Relaxed point defects in BiLaIn2S6 (Pmn21)

Each is one defect in a periodic cell, named by the atoms that it adds and removes. Nearby atoms may have rearranged, and its site needn't be the most stable one. Unless it was free, the lattice is the bulk crystal's, which may come from another functional.

One S vacancy (Bi6In12La6S35, charge +2), loosely relaxed in r2SCAN+rVV10:
59
Lattice="-4.0458 8.5708 0 -8.0916 -8.5708 0 -4.0458 0 13.7628" pbc="T T T"
S -5.856 -3.025 0.042
S -6.302 5.539 -0.001
S -10.107 -3.037 0.302
In -10.131 1.422 0.954
In -6.035 1.484 1.012
In -2.036 1.633 0.998
S -8.023 -5.518 1.367
S -4.095 3.116 1.367
Bi -4.033 -1.984 1.735
S -8.114 2.83 1.7
Bi -4.012 6.522 1.747
Bi -8.103 -2.094 1.773
S -10.145 -0.313 2.854
S -6.033 -0.155 2.919
S -2.021 -0.061 2.862
S -10.11 -5.514 4.28
S -10.166 3.046 4.298
S -6.022 3.08 4.301
La -8.078 1.16 4.77
La -12.149 1.093 4.853
La -4.042 1.109 4.858
S -8.084 -2.16 5.146
S -4.064 -2.15 5.235
S -12.141 -2.146 5.2
In -10.11 -3.596 5.741
In -6.084 -3.621 5.785
In -6.076 4.977 5.783
S -10.109 -8.395 6.868
S -10.082 0.172 6.85
S -6.105 0.19 6.868
S -8.084 -5.594 7.149
S -8.098 3.001 7.111
S -4.052 2.994 7.152
In -8.099 -1.478 7.779
In -12.127 -1.537 7.861
In -4.064 -1.524 7.867
S -10.083 -3.06 8.233
S -6.115 -3.041 8.27
S -6.076 5.521 8.26
Bi -10.124 -6.508 8.647
Bi -10.124 2.088 8.597
Bi -6.064 2.123 8.603
S -12.166 0.087 9.8
S -4.007 0.104 9.821
S -8.106 -0.08 9.899
S -12.049 -3.091 11.133
S -8.157 5.494 11.134
La -14.145 -1.218 11.655
La -10.213 -0.946 11.701
La -5.989 -0.945 11.688
S -9.981 -6.339 12.14
S -6.053 2.174 12.14
S -10.245 2.253 12.145
In -12.074 -4.965 12.651
In -8.132 3.621 12.651
In -12.15 3.687 13.118
S -12.137 -0.245 13.724
S -8.11 -0.13 13.678
S -8.072 8.364 13.684

One S vacancy (Bi6In12La6S35, charge -2), loosely relaxed in r2SCAN+rVV10:
59
Lattice="-4.0458 8.5708 0 -8.0916 -8.5708 0 -4.0458 0 13.7628" pbc="T T T"
S -10.127 -3.134 0.278
S -6.034 -2.947 0.299
S -6.102 5.652 0.292
In -6.036 1.172 0.806
In -2.076 1.2 0.83
In -10.076 1.467 0.969
S -8.142 -5.693 1.327
Bi -4.052 -1.298 1.259
S -4.079 2.849 1.268
S -7.977 2.871 1.31
Bi -8.072 -2.114 1.782
Bi -4.07 6.486 1.76
S -10.109 -0.082 2.982
S -6.197 -0.108 3.114
S -1.909 -0.093 3.118
S -10.126 3.168 4.24
S -10.136 -5.435 4.264
S -6.035 3.137 4.277
La -4.046 1.119 4.804
La -12.129 1.185 4.822
La -8.097 1.201 4.817
S -12.112 -2.14 5.277
S -8.121 -2.134 5.268
S -4.041 -2.112 5.299
In -6.082 -3.571 5.799
In -6.06 4.983 5.812
In -10.107 -3.632 5.855
S -6.099 0.215 6.843
S -10.095 -8.353 6.858
S -10.101 0.223 6.851
S -8.104 -5.546 7.189
S -4.035 2.991 7.156
S -8.096 3.057 7.178
In -12.121 -1.477 7.845
In -8.101 -1.455 7.862
In -4.056 -1.528 7.853
S -10.108 -3.009 8.312
S -6.105 -3.028 8.278
S -6.047 5.547 8.294
Bi -10.122 -6.509 8.675
Bi -10.107 2.088 8.695
Bi -6.076 2.082 8.667
S -12.139 0.082 9.819
S -4.044 0.064 9.802
S -8.1 0.108 9.852
S -12.072 -3.119 11.146
S -8.17 5.462 11.14
S -8.084 -2.938 11.304
La -14.161 -1.276 11.65
La -10.174 -1.056 11.808
La -6.026 -1.028 11.818
S -10.131 2.202 11.858
S -6.047 2.174 11.862
S -10.083 -6.382 12.057
In -8.075 3.553 12.635
In -12.153 -4.997 12.675
In -12.103 3.628 12.692
S -15.998 -0.261 13.683
S -12.328 -0.307 13.693

One S vacancy (Bi6In12La6S35, charge +1, atomic moments summing to 0.6 μB), relaxed in r2SCAN+rVV10:
59
Lattice="-4.0458 8.5708 0 -8.0916 -8.5708 0 -4.0458 0 13.7628" pbc="T T T"
S -5.993 -3.005 0.153
S -6.136 5.569 0.15
S -10.119 -3.025 0.277
In -10.094 1.507 0.969
In -6.074 1.52 0.978
In -2.015 1.575 1
S -8.055 -5.508 1.365
S -4.062 3.061 1.365
S -8.088 3 1.455
Bi -8.086 -2.095 1.743
Bi -4.041 -2.07 1.743
Bi -4.045 6.506 1.726
S -10.128 -0.15 2.897
S -6.054 -0.105 2.906
S -2.025 -0.071 2.901
S -10.109 -5.496 4.292
S -10.135 3.082 4.277
S -6.05 3.103 4.281
La -12.132 1.113 4.834
La -4.05 1.128 4.832
La -8.087 1.152 4.775
S -8.086 -2.15 5.182
S -12.139 -2.135 5.237
S -4.066 -2.142 5.25
In -10.112 -3.589 5.763
In -6.084 -3.621 5.799
In -6.079 4.974 5.795
S -10.115 -8.393 6.858
S -10.084 0.176 6.86
S -6.1 0.189 6.865
S -8.099 2.996 7.132
S -8.081 -5.597 7.167
S -4.061 2.991 7.165
In -8.098 -1.488 7.792
In -12.133 -1.54 7.866
In -4.066 -1.528 7.868
S -10.089 -3.064 8.255
S -6.11 -3.049 8.281
S -6.08 5.518 8.274
Bi -10.125 2.072 8.623
Bi -6.069 2.1 8.619
Bi -10.127 -6.53 8.657
S -12.155 0.075 9.809
S -4.032 0.083 9.82
S -8.095 -0.095 9.9
S -12.07 -3.092 11.157
S -8.155 5.476 11.157
La -14.161 -1.188 11.686
La -10.185 -0.999 11.74
La -6.001 -1.009 11.741
S -10.068 -6.432 12.116
S -10.148 2.148 12.115
S -6.056 2.135 12.121
In -12.092 -4.995 12.644
In -8.106 3.581 12.653
In -12.142 3.77 12.742
S -12.153 -0.208 13.726
S -8.097 -0.205 13.696
S -8.07 8.387 13.708

One S vacancy (Bi6In12La6S35, charge -1, atomic moments summing to 0.6 μB), relaxed in r2SCAN+rVV10:
59
Lattice="-4.0458 8.5708 0 -8.0916 -8.5708 0 -4.0458 0 13.7628" pbc="T T T"
S -10.137 -3.097 0.292
S -6.031 -2.949 0.275
S -6.095 5.632 0.274
In -6.083 1.275 0.881
In -2.009 1.343 0.908
In -10.076 1.456 0.963
S -8.093 -5.614 1.33
Bi -4.051 -1.435 1.323
S -8.021 2.922 1.338
S -4.076 2.862 1.293
Bi -8.073 -2.121 1.783
Bi -4.07 6.488 1.77
S -10.114 -0.088 2.964
S -1.936 -0.056 3.04
S -6.168 -0.093 3.052
S -10.126 3.165 4.249
S -10.129 -5.43 4.261
S -6.044 3.139 4.275
La -4.047 1.147 4.823
La -12.127 1.196 4.827
La -8.102 1.211 4.816
S -8.113 -2.114 5.248
S -12.119 -2.12 5.252
S -4.046 -2.089 5.279
In -10.107 -3.605 5.83
In -6.08 -3.556 5.787
In -6.066 5.002 5.79
S -10.094 -8.348 6.849
S -6.101 0.229 6.845
S -10.105 0.233 6.857
S -8.101 -5.54 7.186
S -4.038 3.004 7.161
S -8.099 3.051 7.186
In -12.131 -1.475 7.838
In -4.052 -1.52 7.845
In -8.1 -1.455 7.857
S -10.113 -3.004 8.289
S -6.1 -3.02 8.266
S -6.052 5.546 8.27
Bi -10.119 -6.505 8.665
Bi -10.114 2.089 8.687
Bi -6.077 2.086 8.661
S -12.139 0.068 9.828
S -4.046 0.053 9.81
S -8.1 0.093 9.857
S -12.11 -3.148 11.131
S -8.133 5.429 11.128
S -8.082 -3.027 11.243
La -14.165 -1.245 11.669
La -10.16 -1.129 11.759
La -6.034 -1.112 11.763
S -10.111 2.125 11.975
S -6.063 2.101 11.98
S -10.081 -6.428 12.071
In -12.137 -5.025 12.647
In -8.076 3.545 12.642
In -12.107 3.598 12.691
S -12.25 -0.295 13.7
S -7.989 8.329 13.699

One S vacancy (Bi6In12La6S35, charge -3, atomic moments summing to 0.7 μB), loosely relaxed in r2SCAN+rVV10:
59
Lattice="-4.0458 8.5708 0 -8.0916 -8.5708 0 -4.0458 0 13.7628" pbc="T T T"
S -6.253 -3.151 0.189
S -5.928 5.451 0.181
S -10.114 -3.132 0.274
Bi -4.036 -1.012 0.77
In -6.043 1.227 0.885
In -2.027 1.219 0.879
In -10.086 1.421 0.973
S -7.995 2.868 1.347
S -4.031 2.822 1.435
S -8.154 -5.773 1.453
Bi -4.098 6.371 1.745
Bi -8.038 -2.142 1.779
S -10.099 -0.065 3.019
S -6.268 -0.09 3.129
S -1.856 -0.103 3.135
S -10.111 3.229 4.248
S -10.142 -5.41 4.284
S -6.049 3.146 4.289
La -4.043 1.107 4.71
La -12.116 1.23 4.785
La -8.119 1.233 4.829
S -12.102 -2.124 5.279
S -8.142 -2.122 5.288
S -4.051 -2.083 5.266
In -6.087 -3.523 5.802
In -6.07 5.022 5.775
In -10.127 -3.636 5.895
S -10.1 -8.329 6.835
S -6.082 0.243 6.849
S -10.115 0.245 6.859
S -8.099 -5.527 7.219
S -4.041 2.973 7.151
S -8.094 3.06 7.233
In -12.143 -1.455 7.834
In -4.054 -1.475 7.827
In -8.104 -1.44 7.854
S -6.069 5.566 8.238
S -10.121 -2.978 8.333
S -6.09 -2.99 8.272
Bi -10.132 -6.511 8.684
Bi -10.113 2.079 8.721
Bi -6.066 2.084 8.704
S -12.148 0.106 9.818
S -4.039 0.09 9.801
S -8.091 0.093 9.862
S -12.166 -3.131 11.038
S -8.08 5.424 11.056
S -8.085 -3.059 11.236
La -14.17 -1.265 11.639
La -10.187 -1.154 11.745
La -6.002 -1.137 11.748
S -10.088 2.162 11.947
S -6.024 2.214 12.029
S -10.109 -6.404 12.108
In -12.088 3.581 12.715
In -12.085 -4.845 12.813
In -8.101 3.637 12.764
S -12.284 -0.319 13.697
S -7.96 8.256 13.703

One La vacancy (Bi6In12La5S36, charge -3), relaxed in r2SCAN+rVV10:
59
Lattice="-4.0458 8.5708 0 -8.0916 -8.5708 0 -4.0458 0 13.7628" pbc="T T T"
S -6.062 -3.082 0.204
S -10.127 -3.029 0.312
S -6.064 5.528 0.332
In -6.065 1.411 0.918
In -10.12 1.473 0.992
In -2 1.49 1
S -8.082 -5.576 1.435
S -8.061 2.951 1.416
S -4.063 2.963 1.401
Bi -8.109 -2.031 1.796
Bi -4.032 -2.026 1.801
Bi -4.041 6.582 1.846
S -10.017 -0.201 2.828
S -2.12 -0.197 2.823
S -6.074 -0.087 2.936
S -10.098 3.182 4.235
S -10.076 -5.455 4.257
S -6.069 3.095 4.295
La -8.224 1.237 4.806
La -3.911 1.222 4.801
S -12.164 -2.142 5.164
S -8.121 -2.105 5.158
S -4.01 -2.09 5.164
In -10.156 -3.602 5.722
In -6.067 -3.535 5.693
In -6.067 4.99 5.781
S -6.069 0.262 6.808
S -10.181 -8.351 6.903
S -10.054 0.219 6.89
S -8.095 -5.573 7.215
S -8.095 3.044 7.209
S -4.048 3.022 7.197
In -12.144 -1.349 7.68
In -8.139 -1.414 7.797
In -4.009 -1.389 7.825
S -10.159 -2.974 8.198
S -6.065 -2.934 8.155
S -6.054 5.598 8.23
Bi -10.174 2.103 8.648
Bi -10.07 -6.453 8.651
Bi -6.079 2.061 8.661
S -12.144 0.054 9.823
S -8.038 0.033 9.885
S -4.1 0.043 9.917
S -12.185 -3.209 11.086
S -8.052 -3.211 11.074
S -8.093 5.395 11.134
La -10.117 -1.271 11.616
La -14.162 -1.202 11.684
La -6.075 -1.212 11.719
S -10.124 2.143 12.13
S -10.104 -6.464 12.179
S -6.046 2.129 12.19
In -8.088 3.582 12.721
In -12.093 -4.925 12.779
In -12.155 3.631 12.752
S -12.084 -0.28 13.636
S -8.157 -0.276 13.641
S -8.085 8.325 13.694

One La vacancy (Bi6In12La5S36, charge -2, atomic moments summing to 0.6 μB), relaxed in r2SCAN+rVV10:
59
Lattice="-4.0458 8.5708 0 -8.0916 -8.5708 0 -4.0458 0 13.7628" pbc="T T T"
S -6.053 -3.076 0.206
S -10.136 -3.009 0.308
S -6.058 5.538 0.319
In -6.048 1.442 0.927
In -10.123 1.512 1.004
In -1.998 1.453 0.96
S -8.113 -5.567 1.443
S -8.051 2.967 1.434
S -4.015 2.963 1.46
Bi -8.105 -2.003 1.773
Bi -4.032 -2.027 1.792
Bi -4.051 6.614 1.825
S -10.023 -0.188 2.817
S -2.12 -0.188 2.836
S -6.064 -0.089 2.928
S -10.089 3.186 4.235
S -6.007 3.071 4.305
S -9.699 -5.657 4.665
La -3.93 1.127 4.828
La -8.211 1.235 4.767
S -12.163 -2.19 5.147
S -8.136 -2.076 5.13
S -4.002 -2.089 5.163
In -6.077 -3.5 5.647
In -10.151 -3.544 5.742
In -6.085 4.962 5.789
S -10.092 0.194 6.82
S -6.072 0.243 6.81
S -10.196 -8.394 6.915
S -8.198 -5.562 7.06
S -8.106 3.027 7.187
S -4.06 2.999 7.181
In -12.168 -1.387 7.704
In -8.149 -1.402 7.788
In -4.037 -1.435 7.85
S -6.116 -2.977 8.129
S -10.161 -2.972 8.214
S -6.072 5.559 8.236
Bi -10.126 -6.473 8.636
Bi -10.193 2.055 8.556
Bi -6.099 2.062 8.661
S -12.141 0.061 9.802
S -8.088 0.085 9.843
S -4.107 0.056 9.895
S -12.191 -3.188 11.094
S -8.054 -3.19 11.065
S -8.099 5.425 11.14
La -10.123 -1.263 11.624
La -14.166 -1.183 11.695
La -6.085 -1.199 11.712
S -10.101 2.18 12.147
S -10.102 -6.439 12.193
S -6.059 2.157 12.172
In -12.102 -4.912 12.782
In -8.074 3.63 12.76
In -12.143 3.659 12.762
S -8.146 -0.261 13.647
S -12.075 -0.249 13.631
S -8.098 8.351 13.683

One Bi vacancy (Bi5In12La6S36, charge -3), loosely relaxed in r2SCAN+rVV10:
59
Lattice="-4.0458 8.5708 0 -8.0916 -8.5708 0 -4.0458 0 13.7628" pbc="T T T"
S -10.223 -3.181 0.185
S -5.944 -3.158 0.165
S -6.073 5.534 0.301
In -10.007 1.285 0.899
In -6.156 1.309 0.862
In -2.02 1.493 0.997
S -8 -5.709 1.422
S -8.077 2.862 1.469
S -4.124 2.857 1.465
Bi -4.195 -2.122 1.737
Bi -3.899 6.41 1.734
S -10.196 -0.11 3.005
S -5.989 -0.1 2.985
S -2.017 -0.074 2.964
S -10.112 -5.361 4.253
S -10.083 3.162 4.28
S -6.097 3.17 4.28
La -8.089 1.112 4.683
La -12.134 1.22 4.739
La -4.042 1.217 4.714
S -12.153 -2.099 5.246
S -4.035 -2.086 5.239
S -8.097 -2.06 5.294
In -10.113 -3.54 5.808
In -6.071 -3.54 5.772
In -6.083 5.006 5.815
S -10.119 -8.298 6.817
S -10.134 0.268 6.818
S -6.043 0.256 6.823
S -8.089 2.994 7.113
S -8.103 -5.519 7.172
S -4.047 3.046 7.157
In -12.148 -1.414 7.81
In -4.048 -1.434 7.84
In -8.094 -1.489 7.859
S -6.045 -3.007 8.232
S -10.152 -2.982 8.269
S -6.074 5.599 8.262
Bi -6.081 2.102 8.638
Bi -10.125 -6.481 8.685
Bi -10.112 2.106 8.661
S -12.143 0.107 9.8
S -8.102 0.11 9.793
S -4.033 0.12 9.814
S -8.043 -3.088 11.018
S -8.127 5.465 11.034
S -12.143 -3.176 11.122
La -6.062 -1.189 11.707
La -14.125 -1.201 11.765
La -10.153 -1.191 11.755
S -10.105 -6.379 12.08
S -10.106 2.294 12.132
S -6.062 2.151 12.167
In -12.108 -4.922 12.812
In -12.207 3.775 12.796
In -8.032 3.768 12.814
S -12.134 -0.345 13.691
S -8.093 -0.261 13.697
S -8.079 8.282 13.704

One Bi vacancy (Bi5In12La6S36, charge -2, atomic moments summing to 0.7 μB), relaxed in r2SCAN+rVV10:
59
Lattice="-4.0458 8.5708 0 -8.0916 -8.5708 0 -4.0458 0 13.7628" pbc="T T T"
S -10.158 -3.105 0.208
S -5.998 -3.103 0.213
S -6.085 5.532 0.313
In -10.094 1.315 0.929
In -6.076 1.368 0.897
In -2.009 1.476 0.99
S -8.094 2.833 1.44
S -8.038 -5.68 1.457
S -4.061 2.928 1.462
Bi -4.184 -2.069 1.767
Bi -3.905 6.441 1.755
S -10.189 -0.121 2.985
S -5.991 -0.083 2.96
S -2.023 -0.085 2.955
S -10.113 -5.37 4.268
S -10.081 3.153 4.279
S -6.096 3.162 4.275
La -8.092 1.117 4.711
La -12.134 1.222 4.747
La -4.04 1.221 4.74
S -12.154 -2.094 5.236
S -4.035 -2.083 5.217
S -8.096 -2.054 5.283
In -10.115 -3.531 5.801
In -6.07 -3.534 5.756
In -6.082 5.01 5.802
S -10.119 -8.297 6.826
S -10.139 0.266 6.824
S -6.038 0.259 6.825
S -8.087 2.994 7.115
S -8.104 -5.518 7.172
S -4.045 3.053 7.162
In -8.085 -1.488 7.847
In -12.148 -1.414 7.814
In -4.051 -1.425 7.824
S -6.04 -3.007 8.22
S -10.147 -2.976 8.266
S -6.079 5.605 8.255
Bi -10.112 2.114 8.646
Bi -6.079 2.106 8.641
Bi -10.123 -6.469 8.674
S -12.145 0.097 9.819
S -8.088 0.101 9.794
S -4.048 0.108 9.821
S -8.038 -3.138 11.019
S -8.151 5.41 11.037
S -12.132 -3.211 11.108
La -14.162 -1.255 11.673
La -10.117 -1.24 11.671
La -6.071 -1.199 11.698
S -10.087 -6.411 12.144
S -10.134 2.232 12.167
S -6.056 2.161 12.186
In -12.109 -4.915 12.839
In -8.037 3.746 12.811
In -12.194 3.768 12.807
S -12.139 -0.381 13.656
S -8.109 -0.253 13.682
S -8.075 8.272 13.678

One In vacancy (Bi6In11La6S36, charge -3), loosely relaxed in r2SCAN+rVV10:
59
Lattice="-4.0458 8.5708 0 -8.0916 -8.5708 0 -4.0458 0 13.7628" pbc="T T T"
S -6.054 -2.978 0.247
S -10.122 -3.004 0.283
S -6.083 5.585 0.258
In -10.099 1.497 0.947
In -6.081 1.502 0.948
In -2.011 1.516 0.96
S -8.07 -5.537 1.442
S -8.094 3.039 1.43
S -4.05 3.035 1.391
Bi -8.084 -2.03 1.806
Bi -4.047 -2.039 1.778
Bi -4.047 6.524 1.775
S -10.129 -0.087 2.897
S -6.072 -0.088 2.897
S -2.016 -0.072 2.907
S -10.149 -5.44 4.328
S -6.107 2.997 4.309
S -10.054 3.063 4.393
S -8.077 -2.169 4.859
La -4.034 1.095 4.876
La -12.146 1.182 4.875
La -8.099 0.965 4.964
S -4.003 -2.187 5.114
S -12.144 -2.143 5.116
In -10.017 -3.472 5.8
In -6.15 -3.496 5.808
In -6.025 4.943 5.76
S -5.978 0.034 6.805
S -10.223 0.173 6.844
S -10.116 -8.305 6.895
S -8.103 -5.501 7.125
S -4.146 2.977 7.086
S -8.015 2.871 7.153
In -4.082 -1.574 7.875
In -12.098 -1.48 7.87
S -5.974 -3.156 8.234
S -10.184 -3.079 8.229
S -6.054 5.569 8.208
Bi -10.172 -6.197 8.557
Bi -6.117 1.807 8.649
Bi -10.056 2.067 8.63
S -4.031 0.031 9.858
S -12.163 0.091 9.862
S -8.11 0.199 9.919
S -12.135 -3.11 11.149
S -8.11 -3.146 11.097
S -8.094 5.456 11.151
La -10.084 -1.102 11.584
La -6.128 -1.14 11.593
La -14.156 -1.138 11.682
S -10.117 -6.398 12.156
S -10.144 2.188 12.157
S -6.026 2.171 12.162
In -12.116 -4.911 12.745
In -8.085 3.604 12.682
In -12.149 3.679 12.746
S -12.132 -0.181 13.675
S -8.096 -0.194 13.703
S -8.11 8.365 13.697

One In vacancy (Bi6In11La6S36, charge -2, atomic moments summing to 0.7 μB), loosely relaxed in r2SCAN+rVV10:
59
Lattice="-4.0458 8.5708 0 -8.0916 -8.5708 0 -4.0458 0 13.7628" pbc="T T T"
S -10.138 -3.001 0.266
S -6.056 -3.009 0.266
S -6.069 5.579 0.259
In -6.074 1.494 0.938
In -10.093 1.516 0.964
In -2.014 1.52 0.966
S -8.078 -5.53 1.417
S -8.075 3.043 1.399
S -4.056 3.034 1.378
Bi -8.085 -2.001 1.772
Bi -4.039 -2.034 1.76
Bi -4.041 6.544 1.759
S -10.122 -0.069 2.92
S -6.096 -0.088 2.902
S -2.021 -0.062 2.915
S -10.158 -5.456 4.319
S -6.143 2.972 4.326
S -10.074 3.057 4.379
S -8.048 -2.164 4.835
La -4.043 1.096 4.855
La -12.171 1.174 4.89
La -8.127 1.009 4.997
S -3.949 -2.176 5.107
S -12.141 -2.168 5.17
In -9.97 -3.482 5.739
In -6.092 -3.478 5.717
In -6.003 4.888 5.793
S -10.23 0.064 6.817
S -10.133 -8.22 6.919
S -6.044 0.037 6.853
S -4.21 2.953 7.104
S -8.043 -5.494 7.175
S -8.146 2.956 7.32
In -3.846 -1.349 7.796
In -12.098 -1.589 7.86
S -5.955 -2.749 8.117
S -10.121 -3.141 8.199
S -6.059 5.548 8.241
Bi -10.199 -5.97 8.599
Bi -10.124 1.793 8.724
Bi -6.183 1.818 8.749
S -12.133 -0.017 9.851
S -8.128 0.099 9.891
S -4.059 0.084 9.897
S -8.094 -3.182 11.067
S -12.145 -3.145 11.137
S -8.11 5.443 11.1
La -10.089 -1.187 11.649
La -6.112 -1.173 11.621
La -14.175 -1.151 11.679
S -10.106 -6.42 12.147
S -10.118 2.163 12.123
S -6.054 2.163 12.144
In -12.114 -4.949 12.723
In -12.133 3.641 12.711
In -8.089 3.626 12.676
S -12.137 -0.173 13.656
S -8.094 -0.197 13.695
S -8.114 8.381 13.695

One interstitial S atom (Bi6In12La6S37, charge -2), relaxed in r2SCAN+rVV10:
61
Lattice="-4.0458 8.5708 0 -8.0916 -8.5708 0 -4.0458 0 13.7628" pbc="T T T"
S -10.152 -3.073 0.218
S -6.038 5.504 0.216
In -6.06 1.474 0.799
In -2.051 1.439 0.896
In -10.078 1.465 0.961
S -8.102 -5.62 1.329
S -8.064 3.008 1.304
S -4.05 2.975 1.379
Bi -4.053 6.442 1.713
Bi -7.961 -2.094 1.756
Bi -4.229 -2.124 1.795
S -6.061 -0.025 2.837
S -10.121 -0.121 2.914
S -2.017 -0.08 2.906
S -6.113 -3.509 2.988
S -10.06 -5.466 4.264
S -6.116 3.057 4.271
S -10.089 2.747 4.712
La -4.019 1.157 4.763
La -12.157 1.011 4.858
La -8.071 0.969 4.9
S -12.143 -2.175 5.244
S -3.893 -2.072 5.279
S -8.225 -2.087 5.364
In -6.043 -3.449 5.482
In -6.035 4.889 5.832
In -10.175 -3.677 5.872
S -5.972 0.158 6.843
S -10.142 -8.366 6.88
S -10.164 0.158 6.956
S -4.038 2.987 7.114
S -8.168 -5.582 7.172
S -8.019 2.934 7.178
In -8.1 -1.613 7.918
In -4.031 -1.557 7.866
In -12.157 -1.471 7.86
S -6.051 -3.137 8.073
S -10.175 -3.068 8.33
S -6.037 5.508 8.281
Bi -10.135 2.172 8.606
Bi -10.13 -6.504 8.692
Bi -6.045 2.006 8.671
S -4.046 0.024 9.827
S -12.214 0.122 9.818
S -8.007 0.068 9.769
S -8.095 5.465 11.034
S -12.131 -3.087 11.12
S -8.087 -3.097 11.061
La -10.116 -1.04 11.569
La -14.156 -1.173 11.709
La -6.071 -1.181 11.721
S -10.079 2.228 11.994
S -10.136 -6.418 12.063
S -6.07 2.178 12.052
In -12.148 3.622 12.617
In -12.141 -4.953 12.658
In -8.067 3.717 12.704
S -8.104 -0.168 13.604
S -12.127 -0.149 13.597
S -8.087 8.332 13.698
S -10.115 -2.899 13.753

One interstitial S atom (Bi6In12La6S37, charge -1, atomic moments summing to 0.7 μB), loosely relaxed in r2SCAN+rVV10:
61
Lattice="-4.0458 8.5708 0 -8.0916 -8.5708 0 -4.0458 0 13.7628" pbc="T T T"
S -6.072 -2.952 0.048
S -10.151 -3.093 0.234
S -6.043 5.487 0.236
In -10.089 1.415 0.921
In -6.056 1.408 0.852
In -2.049 1.408 0.897
S -8.099 -5.656 1.33
S -8.066 2.95 1.319
S -4.053 2.934 1.39
Bi -8.031 -2.156 1.733
Bi -4.056 6.437 1.736
Bi -4.162 -2.183 1.773
S -10.111 -0.119 2.92
S -6.059 -0.11 2.882
S -2.017 -0.106 2.91
S -6.112 -3.68 3.064
S -10.063 -5.423 4.24
S -6.116 3.103 4.248
S -10.085 2.936 4.583
La -4.029 1.189 4.744
La -8.057 1.028 4.849
La -12.163 1.071 4.807
S -12.141 -2.149 5.238
S -3.894 -2.04 5.287
S -8.227 -2.035 5.358
In -6.049 -3.319 5.582
In -6.03 4.908 5.845
In -10.173 -3.654 5.874
S -10.125 -8.322 6.849
S -5.988 0.199 6.817
S -10.165 0.263 6.882
S -8.156 -5.527 7.149
S -8.034 2.984 7.147
S -4.036 3.017 7.111
In -12.157 -1.422 7.827
In -8.104 -1.55 7.911
In -4.011 -1.51 7.87
S -6.049 -3.068 8.137
S -10.172 -2.995 8.321
S -6.033 5.552 8.291
Bi -6.06 2.035 8.648
Bi -10.134 2.211 8.606
Bi -10.113 -6.482 8.674
S -12.189 0.132 9.809
S -8.036 0.098 9.778
S -4.045 0.059 9.826
S -12.128 -3.132 11.127
S -8.085 -3.14 11.082
S -8.103 5.421 11.063
La -10.113 -1.104 11.583
La -14.159 -1.21 11.676
La -6.073 -1.202 11.696
S -10.084 2.155 12.03
S -10.124 -6.459 12.065
S -6.079 2.132 12.061
In -12.132 3.568 12.626
In -12.142 -5.005 12.653
In -8.084 3.646 12.707
S -12.138 -0.223 13.635
S -8.098 -0.235 13.648
S -8.087 8.295 13.691

One interstitial La atom (Bi6In12La7S36, charge +3), loosely relaxed in r2SCAN+rVV10:
61
Lattice="-4.0458 8.5708 0 -8.0916 -8.5708 0 -4.0458 0 13.7628" pbc="T T T"
S -10.169 -3.01 0.131
S -6.006 5.548 0.148
S -6.085 -2.917 0.262
In -10.169 1.451 0.817
In -1.967 1.591 0.905
In -6.055 1.614 1.012
S -8.004 -5.455 1.348
S -4.006 3.102 1.322
S -8.198 3.07 1.372
Bi -8.402 -1.828 1.587
Bi -3.739 -1.786 1.554
Bi -4.042 6.428 1.683
S -6.042 -0.126 2.84
S -2.037 -0.061 2.836
S -10.119 -0.086 2.868
La -6.042 -3.571 2.973
S -10.04 -5.589 4.227
S -6.134 3.014 4.207
S -10.118 2.828 4.483
La -8.013 0.932 4.837
La -4.062 1.168 4.798
La -12.189 0.906 4.901
S -7.9 -2.414 5.102
S -4.244 -2.393 5.103
S -12.149 -2.219 5.193
In -10.068 -3.67 5.676
In -6.142 4.914 5.682
In -6.063 -3.975 6.31
S -10.042 0.012 6.832
S -2.109 0.142 6.815
S -6.052 0.17 6.873
S -8.017 -5.721 7.138
S -8.153 2.882 7.133
S -4.073 3.013 7.126
In -12.129 -1.718 7.847
In -4.065 -1.443 7.838
In -8.092 -1.515 7.916
S -6.172 5.472 8.147
S -10.037 -3.177 8.155
S -6.059 -2.917 8.533
Bi -10.17 -6.514 8.621
Bi -10.12 1.821 8.717
Bi -6.054 2.112 8.651
S -12.14 -0.004 9.706
S -4.04 0.154 9.797
S -8.088 0.1 9.852
S -12.152 -3.068 11.021
S -8.116 -3.085 11.122
S -8.046 5.429 11.087
La -6.033 -1.181 11.583
La -14.188 -1.135 11.584
La -10.12 -1.155 11.655
S -10.123 -6.39 12.019
S -5.975 2.174 12.101
S -10.165 2.14 12.167
In -12.074 -4.869 12.599
In -8.069 3.533 12.561
In -12.188 3.643 12.644
S -8.033 -0.054 13.546
S -12.186 -0.079 13.575
S -8.098 8.38 13.703

One interstitial Bi atom (Bi7In12La6S36, charge +5), loosely relaxed in r2SCAN+rVV10:
61
Lattice="-4.0458 8.5708 0 -8.0916 -8.5708 0 -4.0458 0 13.7628" pbc="T T T"
S -6.091 5.48 0.28
S -6.182 -3.035 0.37
In -2.143 1.154 0.936
In -10.154 1.482 0.868
In -6.104 1.664 1.01
S -8.285 -5.732 1.13
S -3.96 2.945 1.318
S -8.188 3.082 1.355
Bi -8.042 -1.562 1.587
Bi -4.153 6.419 1.742
Bi -4.046 -2.228 1.76
S -6.204 -0.126 2.818
S -10.143 -0.013 2.89
S -2.016 -0.226 3.019
Bi -7.963 -4.234 3.27
S -6.034 3.01 4.229
S -10.001 -5.397 4.284
S -10.1 3.112 4.37
La -8.054 1.027 4.866
La -4.06 1.031 4.863
La -12.107 0.878 4.97
S -12.131 -2.199 5.297
S -4.068 -2.205 5.261
S -8.008 -2.274 5.428
In -6.089 4.88 5.794
In -10.184 -3.631 6.042
In -5.899 -3.712 6.195
S -6.049 0.167 6.823
S -10.124 -8.349 6.883
S -10.044 0.112 6.868
S -3.97 3.012 7.043
S -8.03 -5.586 7.118
S -8.128 2.987 7.072
In -3.973 -1.449 7.836
In -12.165 -1.578 7.919
In -8.041 -1.573 8.029
S -6.095 5.497 8.291
S -10.099 -3.045 8.458
Bi -10.074 -6.399 8.631
S -5.941 -2.946 8.6
Bi -6.028 2.037 8.615
Bi -10.106 1.987 8.663
S -12.064 0.149 9.751
S -4.088 0.143 9.789
S -8.044 0.154 9.843
S -8.055 -3.119 11.144
S -12.198 -2.963 11.076
La -14.111 -0.851 11.504
La -10.086 -1.201 11.646
La -6.059 -1.18 11.678
S -7.662 5.417 11.794
S -5.99 1.999 11.916
S -10.193 -6.35 12.066
S -10.218 2.068 12.06
In -12.244 -4.911 12.431
In -8.082 3.096 12.556
In -12.191 3.62 12.655
S -14.55 -3.03 13.504
S -12.172 0.022 13.456
S -8.121 -0.301 13.719
S -8.137 8.328 13.727
